Relaxed structures: P-4m2 InGaP2(100) [zincblende (110)] on Pm-3m BaSnO3(100)

3 cells of InGaP2(100) on 4 of BaSnO3(100), with [001] along [011]; the film is strained by +2.1% and −2.4% in the plane and −0.3% along its normal. The learned potential PET-MAD placed the film on the substrate, for up to three pairs of terminations. DFT then relaxed up to 6 Å on each side of the interface, with the rest of the substrate held and the rest of the film rigid, and the same atoms of each slab alone.

The interface (20 Ba, 18 Ga, 18 In, 60 O, 36 P and 20 Sn atoms), relaxed in r2SCAN+rVV10:
172
Lattice="4.1233 4.1233 0 -8.2465 8.2465 0 0 0 57.6" pbc="T T F"
O 2.059 2.06 7.285
O -2.065 6.183 7.285
O 2.059 6.183 7.285
O -2.065 10.307 7.285
Ba -4.122 4.122 7.41
Ba 0.001 4.122 7.41
Ba -8.245 8.245 7.41
Ba -4.122 8.245 7.41
O 0 2.06 9.346
Sn 2.06 2.059 9.324
O -2.061 4.122 9.346
O 2.062 4.122 9.346
O -4.123 6.183 9.346
Sn -2.063 6.183 9.324
O 0 6.183 9.346
Sn 2.061 6.183 9.324
O -6.184 8.245 9.346
O -2.061 8.245 9.346
O -4.123 10.306 9.346
Sn -2.063 10.306 9.324
O -2.063 2.062 11.395
O 2.061 2.062 11.395
Ba -0.003 4.12 11.424
Ba 4.121 4.12 11.424
O -6.186 6.185 11.395
O -2.063 6.185 11.395
Ba -4.126 8.244 11.424
Ba -0.002 8.244 11.424
Sn -2.062 2.062 13.458
O 0 2.062 13.458
Sn 2.062 2.062 13.458
O -2.062 4.123 13.458
O 2.062 4.123 13.458
Sn -6.185 6.185 13.458
O -4.123 6.185 13.458
Sn -2.062 6.185 13.458
O 0 6.185 13.458
O -6.185 8.246 13.458
O -2.062 8.246 13.458
O -4.123 10.308 13.458
Ba 0 0 15.52
O -2.062 2.062 15.52
O 2.062 2.062 15.52
Ba -4.123 4.123 15.52
Ba 0 4.123 15.52
O -6.185 6.185 15.52
O -2.062 6.185 15.52
Ba -4.123 8.246 15.52
Sn -2.062 2.062 17.582
O 0 2.062 17.582
Sn 2.062 2.062 17.582
O -2.062 4.123 17.582
O 2.062 4.123 17.582
Sn -6.185 6.185 17.582
O -4.123 6.185 17.582
Sn -2.062 6.185 17.582
O 0 6.185 17.582
O -6.185 8.246 17.582
O -2.062 8.246 17.582
O -4.123 10.308 17.582
Ba 0 0 19.643
O -2.062 2.062 19.643
O 2.062 2.062 19.643
Ba -4.123 4.123 19.643
Ba 0 4.123 19.643
O -6.185 6.185 19.643
O -2.062 6.185 19.643
Ba -4.123 8.246 19.643
O -0.012 2.064 21.596
O -6.182 8.234 21.596
Sn -2.053 2.078 21.712
Sn 2.051 2.05 21.661
O -2.059 4.132 21.659
Sn -6.168 6.193 21.712
O -4.115 6.187 21.659
Sn -2.066 6.18 21.733
O 2.051 4.131 21.75
O 0.002 6.197 21.791
O -2.049 8.248 21.791
O -4.115 10.298 21.75
O 1.878 1.878 23.65
Ba 0.005 0.005 23.658
O -1.887 2.221 23.811
Ba -4.098 4.149 23.808
Ba -0.039 4.145 23.752
O -6.025 6.359 23.811
Ba -4.102 8.207 23.752
O -2.2 6.047 23.851
O 2.077 4.059 25.379
O -4.188 10.324 25.379
O 0.052 6.197 25.498
O -2.05 8.298 25.497
Sn 2.091 2.09 25.611
Sn 2.053 6.032 25.846
Sn -2.214 10.299 25.846
Sn -1.941 6.305 25.934
O 0.095 1.972 26.075
O -6.274 8.341 26.074
O -1.956 4.178 26.302
O -4.069 6.29 26.302
In 0.59 0.59 27.889
P 2.331 5.32 28.337
P -0.645 7.602 28.29
P -2.927 10.578 28.336
In -2.244 3.663 28.392
In -4.584 6.003 28.392
P 1.816 1.816 29.891
Ga 1.339 4.133 30.113
Ga -4.114 9.586 30.113
P -0.952 4.633 30.271
P -3.614 7.295 30.271
Ga -1.303 6.944 30.379
In 0.752 0.752 32.016
P 2.332 5.011 32.123
P -3.236 10.579 32.123
In -2.022 3.383 32.18
In -4.864 6.226 32.18
P -0.372 7.875 32.28
Ga 1.382 4.131 34.136
P -0.946 4.55 34.137
Ga -1.367 6.88 34.136
P -3.695 7.299 34.137
Ga -4.116 9.629 34.136
P -6.443 10.048 34.137
In 0.692 0.703 36.124
In -2.057 3.452 36.124
P 2.309 5.069 36.123
In -4.806 6.201 36.124
P -0.44 7.818 36.123
P -3.189 10.567 36.123
Ga 1.382 4.131 38.111
P -0.946 4.55 38.111
Ga -1.367 6.88 38.111
P -3.695 7.299 38.111
Ga -4.116 9.629 38.111
P -6.443 10.048 38.111
In 0.692 0.703 40.098
In -2.057 3.452 40.098
P 2.309 5.069 40.097
In -4.806 6.201 40.098
P -0.44 7.818 40.097
P -3.189 10.567 40.097
Ga 1.382 4.131 42.085
P -0.946 4.55 42.085
Ga -1.367 6.88 42.085
P -3.695 7.299 42.085
Ga -4.116 9.629 42.085
P -6.443 10.048 42.085
In 0.692 0.703 44.072
In -2.057 3.452 44.072
P 2.309 5.069 44.072
In -4.806 6.201 44.072
P -0.44 7.818 44.072
P -3.189 10.567 44.072
Ga 1.367 4.118 46.021
Ga -1.382 6.867 46.021
Ga -4.131 9.616 46.021
P 1.78 1.782 46.089
P -0.969 4.531 46.089
P -3.718 7.28 46.089
P 2.325 5.074 47.988
P -0.423 7.822 47.988
P -3.172 10.571 47.988
In 0.707 0.706 48.167
In -2.042 3.455 48.167
In -4.79 6.204 48.167
Ga 1.123 3.872 49.579
Ga -1.626 6.621 49.579
Ga -4.375 9.37 49.579
P 1.735 1.736 50.282
P -1.014 4.485 50.282
P -3.762 7.234 50.282

The strained slab of P-4m2 InGaP2(100) [zincblende (110)] alone (18 Ga, 18 In and 36 P atoms), relaxed in r2SCAN+rVV10:
72
Lattice="4.1233 4.1233 0 -8.2465 8.2465 0 0 0 35.84" pbc="T T F"
P 2.2 4.953 6.79
P -0.548 7.701 6.791
P -3.297 10.45 6.791
In 0.445 0.448 7.364
In -2.304 3.197 7.363
In -5.053 5.945 7.364
P 1.827 1.829 8.915
Ga 1.415 4.166 8.881
P -0.922 4.578 8.915
Ga -1.334 6.915 8.881
P -3.671 7.327 8.915
Ga -4.083 9.664 8.881
In 0.718 0.722 10.936
In -2.031 3.471 10.936
P 2.325 5.078 10.916
In -4.78 6.22 10.936
P -0.424 7.827 10.916
P -3.173 10.576 10.916
P 1.83 1.833 12.91
Ga 1.409 4.163 12.909
P -0.919 4.582 12.91
Ga -1.34 6.912 12.909
P -3.668 7.331 12.91
Ga -4.089 9.661 12.909
In 0.719 0.735 14.897
In -2.03 3.484 14.897
P 2.336 5.101 14.896
In -4.779 6.233 14.897
P -0.413 7.85 14.896
P -3.162 10.599 14.896
P 1.83 1.833 16.884
Ga 1.409 4.163 16.883
P -0.919 4.582 16.884
Ga -1.34 6.912 16.883
P -3.668 7.331 16.884
Ga -4.089 9.661 16.883
In 0.719 0.735 18.871
In -2.03 3.484 18.871
P 2.336 5.101 18.87
In -4.779 6.233 18.871
P -0.413 7.85 18.87
P -3.162 10.599 18.87
P 1.83 1.833 20.858
Ga 1.409 4.163 20.857
P -0.919 4.582 20.858
Ga -1.34 6.912 20.857
P -3.668 7.331 20.858
Ga -4.089 9.661 20.857
In 0.719 0.735 22.845
In -2.03 3.484 22.845
P 2.336 5.101 22.844
In -4.779 6.233 22.845
P -0.413 7.85 22.844
P -3.162 10.599 22.844
Ga 1.393 4.15 24.794
Ga -1.356 6.899 24.794
Ga -4.104 9.647 24.794
P 1.807 1.814 24.862
P -0.942 4.563 24.862
P -3.691 7.312 24.862
P 2.352 5.105 26.76
P -0.397 7.854 26.76
P -3.146 10.603 26.76
In 0.734 0.738 26.94
In -2.015 3.487 26.94
In -4.764 6.235 26.94
Ga 1.149 3.904 28.351
Ga -1.6 6.653 28.351
Ga -4.348 9.402 28.351
P 1.762 1.768 29.055
P -0.987 4.517 29.055
P -3.736 7.266 29.055

The interface (20 Ba, 18 Ga, 18 In, 60 O, 36 P and 20 Sn atoms), relaxed in r2SCAN+rVV10:
172
Lattice="4.1233 4.1233 0 -8.2465 8.2465 0 0 0 56" pbc="T T F"
O 2.059 2.06 6.526
O -2.065 6.183 6.526
O 2.059 6.183 6.526
O -2.065 10.307 6.526
Ba -4.122 4.122 6.65
Ba 0.001 4.122 6.65
Ba -8.245 8.245 6.65
Ba -4.122 8.245 6.65
O 0 2.06 8.586
Sn 2.06 2.059 8.565
O -2.061 4.122 8.586
O 2.062 4.122 8.586
O -4.123 6.183 8.586
Sn -2.063 6.183 8.565
O 0 6.183 8.586
Sn 2.061 6.183 8.565
O -6.184 8.245 8.586
O -2.061 8.245 8.586
O -4.123 10.306 8.586
Sn -2.063 10.306 8.565
O -2.063 2.062 10.636
O 2.061 2.062 10.636
O -6.186 6.185 10.636
O -2.063 6.185 10.636
Ba -0.003 4.12 10.665
Ba 4.121 4.12 10.665
Ba -4.126 8.244 10.665
Ba -0.002 8.244 10.665
Sn -2.062 2.062 12.699
O 0 2.062 12.699
Sn 2.062 2.062 12.699
O -2.062 4.123 12.699
O 2.062 4.123 12.699
Sn -6.185 6.185 12.699
O -4.123 6.185 12.699
Sn -2.062 6.185 12.699
O 0 6.185 12.699
O -6.185 8.246 12.699
O -2.062 8.246 12.699
O -4.123 10.308 12.699
Ba 0 0 14.761
O -2.062 2.062 14.761
O 2.062 2.062 14.761
Ba -4.123 4.123 14.761
Ba 0 4.123 14.761
O -6.185 6.185 14.761
O -2.062 6.185 14.761
Ba -4.123 8.246 14.761
Sn -2.062 2.062 16.822
O 0 2.062 16.822
Sn 2.062 2.062 16.822
O -2.062 4.123 16.822
O 2.062 4.123 16.822
Sn -6.185 6.185 16.822
O -4.123 6.185 16.822
Sn -2.062 6.185 16.822
O 0 6.185 16.822
O -6.185 8.246 16.822
O -2.062 8.246 16.822
O -4.123 10.308 16.822
Ba 0 0 18.884
O -2.062 2.062 18.884
O 2.062 2.062 18.884
Ba -4.123 4.123 18.884
Ba 0 4.123 18.884
O -6.185 6.185 18.884
O -2.062 6.185 18.884
Ba -4.123 8.246 18.884
O -0.025 6.195 20.824
O -4.1 10.301 20.843
O 2.063 4.122 20.863
Sn 2.045 6.184 20.916
O -2.05 8.246 20.945
Sn -6.161 10.308 20.935
O 0 2.062 20.988
O -2.084 4.151 20.974
Sn -2.049 6.199 20.954
O -6.147 8.229 20.956
Sn -2.07 10.302 20.984
O -4.111 6.19 21.078
Ba 0.021 4.134 22.888
O 1.757 6.164 22.903
Ba -4.077 12.316 22.937
Ba -4.114 8.27 23.02
Ba -0.039 8.276 23.003
O -5.949 10.333 22.959
O -2.247 10.186 23.145
O -1.823 6.348 23.176
O -0.011 2.063 24.498
O -2.013 4.016 24.688
O 2.152 4.12 24.717
O -4.123 6.225 24.736
O -6.16 8.363 24.735
Sn -1.924 2.005 24.867
Sn 1.939 2.13 25.009
Sn -2.205 5.928 25.152
Sn -6.098 6.414 25.279
O -1.93 8.526 25.829
O -4.08 10.57 25.775
O 0.5 6.057 25.869
P 1.196 2.76 27.398
Ga 0.441 5.044 27.436
P -4.776 7.928 27.45
P -1.826 5.666 27.605
Ga -2.43 7.956 27.564
Ga -4.758 10.294 27.566
In -0.08 1.55 29.242
In -3.036 4.284 29.355
P 1.523 5.948 29.362
P -1.368 8.76 29.508
P -3.956 11.425 29.47
In -5.595 7.121 29.615
P 0.922 2.667 31.337
P -1.805 5.4 31.333
Ga 0.551 5.011 31.366
Ga -2.21 7.724 31.44
Ga -4.993 10.558 31.414
P -4.495 8.255 31.512
In -0.149 1.587 33.385
In -2.898 4.335 33.385
P 1.468 5.952 33.385
In -5.646 7.084 33.385
P -1.281 8.701 33.385
P -4.03 11.45 33.385
P 0.962 2.684 35.373
Ga 0.541 5.015 35.372
P -1.787 5.433 35.373
Ga -2.208 7.763 35.372
P -4.535 8.182 35.373
Ga -4.957 10.512 35.372
In -0.149 1.587 37.36
In -2.898 4.335 37.36
P 1.468 5.952 37.359
In -5.646 7.084 37.36
P -1.281 8.701 37.359
P -4.03 11.45 37.359
P 0.962 2.684 39.347
Ga 0.541 5.015 39.346
P -1.787 5.433 39.347
Ga -2.208 7.763 39.346
P -4.535 8.182 39.347
Ga -4.957 10.512 39.346
In -0.149 1.587 41.334
In -2.898 4.335 41.334
P 1.468 5.952 41.333
In -5.646 7.084 41.334
P -1.281 8.701 41.333
P -4.03 11.45 41.333
P 0.962 2.684 43.321
Ga 0.541 5.015 43.32
P -1.787 5.433 43.321
Ga -2.208 7.763 43.32
P -4.535 8.182 43.321
Ga -4.957 10.512 43.32
In -0.153 1.57 45.28
In -2.901 4.319 45.28
P 1.454 5.925 45.315
In -5.65 7.068 45.28
P -1.295 8.674 45.315
P -4.044 11.423 45.315
P 0.955 2.667 47.307
Ga 0.54 5 47.342
P -1.793 5.416 47.307
Ga -2.209 7.749 47.342
P -4.542 8.165 47.307
Ga -4.958 10.498 47.342
In -0.429 1.29 48.857
In -3.178 4.038 48.857
In -5.927 6.787 48.857
P 1.332 5.798 49.442
P -1.417 8.547 49.442
P -4.166 11.296 49.442

The strained slab of P-4m2 InGaP2(100) [zincblende (110)] alone (18 Ga, 18 In and 36 P atoms), relaxed in r2SCAN+rVV10:
72
Lattice="4.1233 4.1233 0 -8.2465 8.2465 0 0 0 35.84" pbc="T T F"
P 0.918 2.663 6.775
P -1.831 5.412 6.776
P -4.58 8.161 6.776
Ga 0.296 4.79 7.501
Ga -2.453 7.538 7.501
Ga -5.202 10.287 7.501
In -0.107 1.639 8.893
In -2.856 4.388 8.893
In -5.604 7.137 8.893
P 1.511 6.006 9.079
P -1.238 8.755 9.079
P -3.986 11.504 9.079
P 0.965 2.711 10.973
Ga 0.552 5.047 11.046
P -1.784 5.46 10.973
Ga -2.197 7.796 11.047
P -4.533 8.209 10.973
Ga -4.945 10.545 11.046
In -0.123 1.628 12.997
In -2.872 4.377 12.997
P 1.494 5.994 12.996
In -5.621 7.126 12.997
P -1.255 8.743 12.996
P -4.004 11.491 12.996
P 0.988 2.726 14.984
Ga 0.567 5.056 14.984
P -1.761 5.475 14.984
Ga -2.182 7.805 14.984
P -4.51 8.223 14.984
Ga -4.931 10.554 14.984
In -0.123 1.628 16.971
In -2.872 4.377 16.971
P 1.494 5.994 16.971
In -5.621 7.126 16.971
P -1.255 8.743 16.971
P -4.004 11.491 16.971
P 0.988 2.726 18.959
Ga 0.567 5.056 18.958
P -1.761 5.475 18.959
Ga -2.182 7.805 18.958
P -4.51 8.223 18.959
Ga -4.931 10.554 18.958
In -0.123 1.628 20.945
In -2.872 4.377 20.945
P 1.494 5.994 20.945
In -5.621 7.126 20.945
P -1.255 8.743 20.945
P -4.004 11.491 20.945
P 0.988 2.726 22.933
Ga 0.567 5.056 22.932
P -1.761 5.475 22.933
Ga -2.182 7.805 22.932
P -4.51 8.223 22.933
Ga -4.931 10.554 22.932
In -0.127 1.612 24.892
In -2.876 4.361 24.892
P 1.48 5.966 24.927
In -5.624 7.109 24.892
P -1.269 8.715 24.927
P -4.018 11.464 24.927
P 0.981 2.709 26.919
P -1.768 5.458 26.919
P -4.516 8.206 26.919
Ga 0.566 5.042 26.954
Ga -2.183 7.79 26.954
Ga -4.932 10.539 26.954
In -0.404 1.331 28.469
In -3.152 4.08 28.469
In -5.901 6.829 28.469
P 1.358 5.84 29.053
P -1.391 8.588 29.053
P -4.14 11.337 29.053

The interface (20 Ba, 18 Ga, 18 In, 60 O, 36 P and 20 Sn atoms), relaxed in r2SCAN+rVV10:
172
Lattice="4.1233 4.1233 0 -8.2465 8.2465 0 0 0 57.6" pbc="T T F"
O -0.001 2.059 7.007
Sn 2.06 2.06 7.025
O -2.059 4.122 7.007
O 2.064 4.122 7.007
O -4.124 6.182 7.007
Sn -2.063 6.184 7.025
O -0.001 6.182 7.007
Sn 2.06 6.184 7.025
O -6.182 8.245 7.007
O -2.059 8.245 7.007
O -4.124 10.306 7.007
Sn -2.063 10.307 7.025
Ba -0.002 4.12 8.998
Ba -4.125 8.243 8.998
Ba -0.002 8.243 8.998
Ba -4.125 12.366 8.998
O 2.062 2.061 9.052
O -2.062 6.184 9.052
O 2.062 6.184 9.052
O -2.062 10.307 9.052
O 0.001 2.061 11.108
O -2.059 4.122 11.108
O 2.064 4.122 11.108
O -4.122 6.184 11.108
Sn -2.061 6.183 11.114
O 0.001 6.184 11.108
Sn 2.062 6.183 11.114
O -6.183 8.245 11.108
O -2.059 8.245 11.108
Sn -6.184 10.306 11.114
O -4.123 10.308 11.108
Sn -2.061 10.306 11.114
Ba 0 0 13.168
O -2.062 2.062 13.168
O 2.062 2.062 13.168
Ba -4.123 4.123 13.168
Ba 0 4.123 13.168
O -6.185 6.185 13.168
O -2.062 6.185 13.168
Ba -4.123 8.246 13.168
Sn -2.062 2.062 15.23
O 0 2.062 15.23
Sn 2.062 2.062 15.23
O -2.062 4.123 15.23
O 2.062 4.123 15.23
Sn -6.185 6.185 15.23
O -4.123 6.185 15.23
Sn -2.062 6.185 15.23
O 0 6.185 15.23
O -6.185 8.246 15.23
O -2.062 8.246 15.23
O -4.123 10.308 15.23
Ba 0 0 17.291
O -2.062 2.062 17.291
O 2.062 2.062 17.291
Ba -4.123 4.123 17.291
Ba 0 4.123 17.291
O -6.185 6.185 17.291
O -2.062 6.185 17.291
Ba -4.123 8.246 17.291
Sn -2.062 2.062 19.353
O 0 2.062 19.353
Sn 2.062 2.062 19.353
O -2.062 4.123 19.353
O 2.062 4.123 19.353
Sn -6.185 6.185 19.353
O -4.123 6.185 19.353
Sn -2.062 6.185 19.353
O 0 6.185 19.353
O -6.185 8.246 19.353
O -2.062 8.246 19.353
O -4.123 10.308 19.353
Ba 0.001 4.129 21.399
Ba 4.118 4.128 21.39
O 2.035 6.163 21.381
O -2.096 6.267 21.431
Ba -4.122 8.249 21.404
Ba 0.002 8.243 21.395
O -6.109 10.284 21.422
O -2.078 10.28 21.422
O -0.002 2.051 23.329
O -2.078 4.126 23.336
Sn -2.056 2.072 23.444
O 2.072 4.127 23.427
O -0.001 6.205 23.433
Sn 2.053 2.064 23.485
Sn -6.176 6.201 23.494
O -4.157 6.202 23.526
Sn -2.065 6.181 23.5
O -6.171 8.22 23.488
O -2.063 8.295 23.631
O -4.082 10.313 23.603
Ba -0.048 0.078 25.395
Ba -4.05 4.067 25.417
Ba -0.006 4.119 25.427
O 1.935 2.037 25.468
O -2.001 2.122 25.465
O -2.069 6.049 25.484
Ba -4.132 8.27 25.538
O -6.073 6.381 25.913
In -2.181 10.361 28.069
P -1.895 7.874 28.307
P -4.676 10.687 28.293
P 0.831 5.178 28.478
In 3.203 4.775 28.981
In 0.432 7.54 29.025
P -5.12 7.464 30.155
Ga -2.782 7.19 30.368
Ga -5.388 9.809 30.352
P 0.502 2.026 30.456
Ga -0.004 4.333 30.495
P -2.312 4.838 30.481
In -6.13 6.461 32.297
In -0.658 0.878 32.433
In -3.466 3.673 32.447
P 0.954 5.289 32.448
P -1.85 8.054 32.401
P -4.537 10.738 32.396
P 0.432 2.021 34.389
Ga 0.011 4.351 34.389
P -2.317 4.77 34.389
Ga -2.738 7.1 34.389
P -5.065 7.519 34.389
Ga -5.487 9.849 34.389
In -0.679 0.923 36.376
In -3.428 3.672 36.376
P 0.938 5.289 36.376
In -6.176 6.421 36.376
P -1.811 8.038 36.376
P -4.56 10.787 36.376
P 0.432 2.021 38.363
Ga 0.011 4.351 38.363
P -2.317 4.77 38.363
Ga -2.738 7.1 38.363
P -5.065 7.519 38.363
Ga -5.487 9.849 38.363
P 0.938 5.289 40.35
P -1.811 8.038 40.35
P -4.56 10.787 40.35
In -0.679 0.923 40.35
In -3.428 3.672 40.35
In -6.176 6.421 40.35
P 0.432 2.021 42.337
Ga 0.011 4.351 42.337
P -2.317 4.77 42.337
Ga -2.738 7.1 42.337
P -5.065 7.519 42.337
Ga -5.487 9.849 42.337
In -0.679 0.923 44.324
In -3.428 3.672 44.324
P 0.938 5.289 44.324
In -6.176 6.421 44.324
P -1.811 8.038 44.324
P -4.56 10.787 44.324
P 0.409 2.002 46.341
Ga -0.004 4.338 46.274
P -2.34 4.751 46.341
Ga -2.753 7.087 46.274
P -5.088 7.5 46.341
Ga -5.502 9.835 46.274
P 0.955 5.293 48.24
P -1.794 8.042 48.24
P -4.543 10.791 48.24
In -0.663 0.926 48.42
In -3.412 3.675 48.42
In -6.161 6.423 48.42
Ga -0.248 4.092 49.831
Ga -2.997 6.841 49.831
Ga -5.746 9.59 49.831
P 0.364 1.956 50.535
P -2.385 4.705 50.535
P -5.133 7.454 50.535
